Relaxed structures from a DFT study of gaseous Ta(NtBu)(NMe2)2; name: (tert-butylimido)bis(dimethylamido)tantalum

They can include metastable forms and fragments. An ion may have rearranged or come apart. Learned potentials proposed many of the starting structures.

The neutral form of Ta(NtBu)(NMe2)2 (8 C, 21 H, 3 N and 1 Ta atoms, doublet), relaxed in ωB97X-D3(BJ):
33
pbc="F F F"
Ta -0.022 -0.876 -0.068
C -0.732 2.755 1.442
C 0.044 2.323 0.187
C 1.506 2.781 0.293
C -0.607 2.933 -1.064
N 0.012 0.888 0.075
H -0.279 2.306 2.341
H -1.778 2.417 1.377
H -0.726 3.851 1.559
H 2.069 2.467 -0.599
H 1.573 3.878 0.382
H 1.984 2.328 1.176
H -1.649 2.589 -1.157
H -0.061 2.619 -1.968
H -0.603 4.034 -1.016
C -1.192 -3.235 1.427
N -1.058 -1.789 1.383
C -1.752 -1.146 2.487
H -0.661 -3.71 0.584
H -2.251 -3.549 1.365
H -0.769 -3.656 2.359
H -1.353 -1.486 3.462
H -1.633 -0.056 2.428
H -2.834 -1.379 2.469
C 1.072 -3 -1.927
N 0.991 -1.576 -1.649
C 1.712 -0.788 -2.636
H 2.119 -3.358 -1.919
H 0.521 -3.586 -1.172
H 0.638 -3.248 -2.914
H 2.784 -1.061 -2.658
H 1.633 0.281 -2.398
H 1.304 -0.95 -3.652

The cation of Ta(NtBu)(NMe2)2 (8 C, 21 H, 3 N and 1 Ta atoms, charge +1, singlet), relaxed in ωB97X-D3(BJ):
33
pbc="F F F"
Ta -0.55 -0.897 -0.915
C 0.637 2.872 -1.322
C -0.22 2.201 -0.242
C -1.603 2.861 -0.164
C 0.485 2.246 1.121
N -0.399 0.802 -0.603
H 0.145 2.812 -2.305
H 1.625 2.394 -1.395
H 0.788 3.935 -1.079
H -2.229 2.382 0.604
H -1.499 3.925 0.098
H -2.123 2.796 -1.132
H 1.466 1.751 1.07
H -0.119 1.746 1.893
H 0.641 3.291 1.428
C -1.31 -3.021 1.013
N -1.431 -1.6 0.677
C -2.028 -0.84 1.774
H -0.88 -3.601 0.183
H -2.304 -3.446 1.229
H -0.669 -3.164 1.899
H -1.408 -0.922 2.682
H -2.121 0.217 1.5
H -3.031 -1.235 2.004
C 1.377 -2.96 -1.306
N 1.278 -1.515 -1.093
C 2.571 -0.868 -0.907
H 1.779 -3.484 -0.423
H 0.386 -3.398 -1.538
H 2.021 -3.176 -2.174
H 3.092 -1.293 -0.033
H 2.427 0.207 -0.749
H 3.205 -1.017 -1.796

The anion of Ta(NtBu)(NMe2)2 (8 C, 21 H, 3 N and 1 Ta atoms, charge -1, singlet), relaxed in ωB97X-D3(BJ):
33
pbc="F F F"
Ta -0.017 -0.889 -0.067
C -0.743 2.763 1.431
C 0.043 2.32 0.181
C 1.501 2.804 0.304
C -0.599 2.951 -1.069
N 0.017 0.898 0.069
H -0.296 2.309 2.33
H -1.785 2.415 1.355
H -0.743 3.863 1.551
H 2.073 2.493 -0.585
H 1.562 3.904 0.4
H 1.972 2.337 1.183
H -1.634 2.59 -1.174
H -0.045 2.64 -1.97
H -0.603 4.056 -1.016
C -1.223 -3.244 1.471
N -1.071 -1.812 1.406
C -1.751 -1.15 2.495
H -0.701 -3.738 0.633
H -2.29 -3.555 1.415
H -0.803 -3.668 2.409
H -1.358 -1.475 3.484
H -1.618 -0.062 2.42
H -2.842 -1.363 2.49
C 1.101 -3.008 -1.963
N 1.009 -1.599 -1.671
C 1.72 -0.802 -2.643
H 2.153 -3.37 -1.961
H 0.555 -3.606 -1.213
H 0.666 -3.26 -2.955
H 2.801 -1.058 -2.675
H 1.632 0.265 -2.393
H 1.318 -0.947 -3.67
